Relaxed surfaces of Cu8Ge (I4/mmm)

Miller indices refer to the conventional cell with roughly a = 7.8 Å, c = 3.7 Å. A slab's termination, or an adsorbate's site, needn't be the most stable one. Unless it was free, the lattice is the bulk crystal's, which may come from another functional.

A (301) slab (32 Cu and 4 Ge atoms), relaxed in RPBE:
36
Lattice="7.8255 0 0 3.9128 6.8588 0 0 0 20.5938" pbc="T T F"
Ge 3.913 3.794 6.974
Cu 2.61 1.521 7.106
Cu 5.215 1.521 7.106
Cu 7.826 1.53 7.13
Cu 6.523 3.804 7.127
Cu 9.128 3.804 7.127
Cu 5.227 6.094 7.083
Cu 7.826 6.086 7.124
Cu 10.424 6.094 7.083
Cu 2.621 0.016 9.208
Cu 5.204 0.016 9.208
Ge 7.826 0.004 9.238
Cu 1.331 2.308 9.234
Cu 6.495 2.308 9.234
Cu 7.826 4.59 9.192
Cu 3.913 2.312 9.26
Cu 2.623 4.57 9.257
Cu 5.202 4.57 9.257
Cu 3.913 0.772 11.333
Cu 6.536 5.373 11.337
Cu 9.115 5.373 11.337
Cu 1.331 0.777 11.36
Cu 6.495 0.777 11.36
Cu 2.621 3.068 11.386
Cu 5.204 3.068 11.386
Ge 7.826 3.08 11.356
Cu 3.913 5.353 11.402
Cu 2.61 1.564 13.488
Cu 5.215 1.564 13.488
Cu 7.826 1.555 13.464
Cu 6.511 3.849 13.511
Cu 9.14 3.849 13.511
Cu 3.913 3.858 13.47
Cu 5.216 6.139 13.467
Cu 10.435 6.139 13.467
Ge 7.826 6.15 13.62

A (301) slab with H added as an adsorbate (32 Cu, 4 Ge and 1 H atoms), relaxed in RPBE with the first 18 atoms held:
37
Lattice="7.8255 0 0 3.9128 6.8588 0 0 0 20.5938" pbc="T T F"
Ge 3.913 3.794 5.724
Cu 5.227 6.094 5.833
Cu 10.424 6.094 5.833
Cu 2.61 1.521 5.856
Cu 5.215 1.521 5.856
Cu 7.826 1.53 5.88
Cu 6.523 3.804 5.877
Cu 9.128 3.804 5.877
Cu 7.826 6.086 5.874
Cu 7.826 4.59 7.942
Cu 2.621 0.016 7.958
Cu 5.204 0.016 7.958
Ge 7.826 0.004 7.988
Cu 1.331 2.308 7.984
Cu 3.913 2.312 8.01
Cu 6.495 2.308 7.984
Cu 2.623 4.57 8.007
Cu 5.202 4.57 8.007
Cu 1.324 0.784 10.098
Cu 3.895 0.784 10.104
Cu 6.501 0.794 10.139
Cu 2.613 3.079 10.133
Cu 5.191 3.075 10.134
Ge 7.82 3.097 10.093
Cu 6.522 5.383 10.073
Cu 9.111 5.365 10.109
Cu 3.9 5.362 10.152
Cu 5.205 1.579 12.238
Cu 3.916 3.879 12.215
Cu 6.488 3.869 12.237
Cu 5.21 6.129 12.211
Cu 10.43 6.147 12.231
Cu 2.61 1.568 12.292
Cu 7.808 1.561 12.259
Cu 9.14 3.877 12.332
Ge 7.82 6.163 12.367
H 9.106 2.328 13.132

A (301) slab with H added as an adsorbate (32 Cu, 4 Ge and 1 H atoms), relaxed in RPBE with the first 18 atoms held:
37
Lattice="7.8255 0 0 3.9128 6.8588 0 0 0 20.5938" pbc="T T F"
Ge 3.913 3.794 5.724
Cu 5.227 6.094 5.833
Cu 10.424 6.094 5.833
Cu 2.61 1.521 5.856
Cu 5.215 1.521 5.856
Cu 7.826 1.53 5.88
Cu 6.523 3.804 5.877
Cu 9.128 3.804 5.877
Cu 7.826 6.086 5.874
Cu 7.826 4.59 7.942
Cu 2.621 0.016 7.958
Cu 5.204 0.016 7.958
Ge 7.826 0.004 7.988
Cu 1.331 2.308 7.984
Cu 3.913 2.312 8.01
Cu 6.495 2.308 7.984
Cu 2.623 4.57 8.007
Cu 5.202 4.57 8.007
Ge 7.826 3.102 10.039
Cu 1.328 0.794 10.127
Cu 3.913 0.782 10.067
Cu 6.497 0.794 10.127
Cu 3.913 5.363 10.149
Cu 6.536 5.367 10.112
Cu 9.115 5.367 10.112
Cu 2.608 3.087 10.156
Cu 5.218 3.087 10.156
Cu 2.631 1.576 12.234
Cu 5.195 1.576 12.234
Cu 7.826 1.561 12.239
Cu 3.913 3.881 12.224
Cu 5.22 6.148 12.228
Cu 10.431 6.148 12.228
Cu 6.511 3.865 12.329
Cu 9.14 3.865 12.329
Ge 7.826 6.203 12.362
H 7.826 3.035 13.145

A (301) slab with H added as an adsorbate (32 Cu, 4 Ge and 1 H atoms), relaxed in RPBE with the first 18 atoms held:
37
Lattice="7.8255 0 0 3.9128 6.8588 0 0 0 20.5938" pbc="T T F"
Ge 3.913 3.794 5.724
Cu 5.227 6.094 5.833
Cu 10.424 6.094 5.833
Cu 2.61 1.521 5.856
Cu 5.215 1.521 5.856
Cu 7.826 1.53 5.88
Cu 6.523 3.804 5.877
Cu 9.128 3.804 5.877
Cu 7.826 6.086 5.874
Cu 7.826 4.59 7.942
Cu 2.621 0.016 7.958
Cu 5.204 0.016 7.958
Ge 7.826 0.004 7.988
Cu 1.331 2.308 7.984
Cu 3.913 2.312 8.01
Cu 6.495 2.308 7.984
Cu 2.623 4.57 8.007
Cu 5.202 4.57 8.007
Cu 1.341 0.789 10.125
Cu 3.911 0.78 10.106
Cu 6.497 0.774 10.101
Cu 2.624 3.07 10.11
Ge 7.846 3.092 10.139
Cu 6.535 5.378 10.064
Cu 9.126 5.361 10.111
Cu 5.198 3.075 10.152
Cu 3.916 5.343 10.172
Cu 5.242 1.566 12.239
Cu 7.82 1.555 12.214
Cu 5.228 6.144 12.217
Cu 10.449 6.168 12.227
Cu 2.628 1.57 12.306
Cu 3.912 3.859 12.275
Cu 6.514 3.867 12.252
Cu 9.147 3.868 12.354
Ge 7.839 6.155 12.372
H 2.62 3.075 13.185

A (301) slab with OH added as an adsorbate (32 Cu, 4 Ge, 1 H and 1 O atoms), relaxed in RPBE with the first 18 atoms held:
38
Lattice="7.8255 0 0 3.9128 6.8588 0 0 0 20.5938" pbc="T T F"
Ge 3.913 3.794 5.724
Cu 5.227 6.094 5.833
Cu 10.424 6.094 5.833
Cu 2.61 1.521 5.856
Cu 5.215 1.521 5.856
Cu 7.826 1.53 5.88
Cu 6.523 3.804 5.877
Cu 9.128 3.804 5.877
Cu 7.826 6.086 5.874
Cu 7.826 4.59 7.942
Cu 2.621 0.016 7.958
Cu 5.204 0.016 7.958
Ge 7.826 0.004 7.988
Cu 1.331 2.308 7.984
Cu 3.913 2.312 8.01
Cu 6.495 2.308 7.984
Cu 2.623 4.57 8.007
Cu 5.202 4.57 8.007
Cu 1.317 0.801 10.121
Cu 3.925 0.79 10.101
Cu 6.488 0.802 10.134
Cu 2.631 3.077 10.11
Ge 7.807 3.096 10.114
Cu 3.917 5.367 10.128
Cu 6.531 5.37 10.106
Cu 9.117 5.389 10.056
Cu 5.219 3.078 10.168
Cu 2.607 1.595 12.214
Cu 3.891 3.894 12.192
Cu 9.175 3.883 12.193
Cu 10.433 6.108 12.19
Cu 5.198 6.162 12.205
Cu 5.108 1.502 12.311
Cu 7.917 1.505 12.26
Cu 6.51 4.04 12.364
Ge 7.827 6.171 12.354
O 6.526 2.355 13.518
H 6.569 2.309 14.486

A (301) slab with OH added as an adsorbate (32 Cu, 4 Ge, 1 H and 1 O atoms), relaxed in RPBE with the first 18 atoms held:
38
Lattice="7.8255 0 0 3.9128 6.8588 0 0 0 20.5938" pbc="T T F"
Ge 3.913 3.794 5.724
Cu 5.227 6.094 5.833
Cu 10.424 6.094 5.833
Cu 2.61 1.521 5.856
Cu 5.215 1.521 5.856
Cu 7.826 1.53 5.88
Cu 6.523 3.804 5.877
Cu 9.128 3.804 5.877
Cu 7.826 6.086 5.874
Cu 7.826 4.59 7.942
Cu 2.621 0.016 7.958
Cu 5.204 0.016 7.958
Ge 7.826 0.004 7.988
Cu 1.331 2.308 7.984
Cu 3.913 2.312 8.01
Cu 6.495 2.308 7.984
Cu 2.623 4.57 8.007
Cu 5.202 4.57 8.007
Cu 1.351 0.793 10.12
Cu 3.91 0.785 10.104
Cu 6.496 0.778 10.072
Cu 5.196 3.08 10.149
Ge 7.862 3.104 10.132
Cu 6.54 5.376 10.05
Cu 9.132 5.362 10.105
Cu 2.629 3.07 10.174
Cu 3.92 5.336 10.167
Cu 7.809 1.549 12.172
Cu 5.263 1.565 12.212
Cu 6.516 3.865 12.231
Cu 5.228 6.145 12.2
Cu 10.456 6.193 12.198
Cu 2.642 1.461 12.324
Cu 3.982 3.915 12.293
Ge 7.842 6.154 12.343
Cu 9.073 3.94 12.355
O 2.623 3.065 13.613
H 2.609 3.057 14.583

A (301) slab with OH added as an adsorbate (32 Cu, 4 Ge, 1 H and 1 O atoms), relaxed in RPBE with the first 18 atoms held:
38
Lattice="7.8255 0 0 3.9128 6.8588 0 0 0 20.5938" pbc="T T F"
Ge 3.913 3.794 5.724
Cu 5.227 6.094 5.833
Cu 10.424 6.094 5.833
Cu 2.61 1.521 5.856
Cu 5.215 1.521 5.856
Cu 7.826 1.53 5.88
Cu 6.523 3.804 5.877
Cu 9.128 3.804 5.877
Cu 7.826 6.086 5.874
Cu 7.826 4.59 7.942
Cu 2.621 0.016 7.958
Cu 5.204 0.016 7.958
Ge 7.826 0.004 7.988
Cu 1.331 2.308 7.984
Cu 3.913 2.312 8.01
Cu 6.495 2.308 7.984
Cu 2.623 4.57 8.007
Cu 5.202 4.57 8.007
Cu 3.913 0.783 10.046
Cu 1.333 0.79 10.121
Cu 6.493 0.79 10.121
Cu 2.601 3.091 10.142
Cu 5.224 3.091 10.142
Ge 7.826 3.09 10.092
Cu 3.913 5.365 10.136
Cu 6.539 5.363 10.112
Cu 9.112 5.363 10.112
Cu 7.826 1.425 12.242
Cu 2.647 1.572 12.193
Cu 5.178 1.572 12.193
Cu 3.913 3.872 12.206
Cu 5.23 6.13 12.214
Cu 10.421 6.13 12.214
Cu 6.426 3.901 12.335
Cu 9.225 3.901 12.335
Ge 7.826 6.227 12.343
O 7.826 2.995 13.561
H 7.826 2.942 14.529
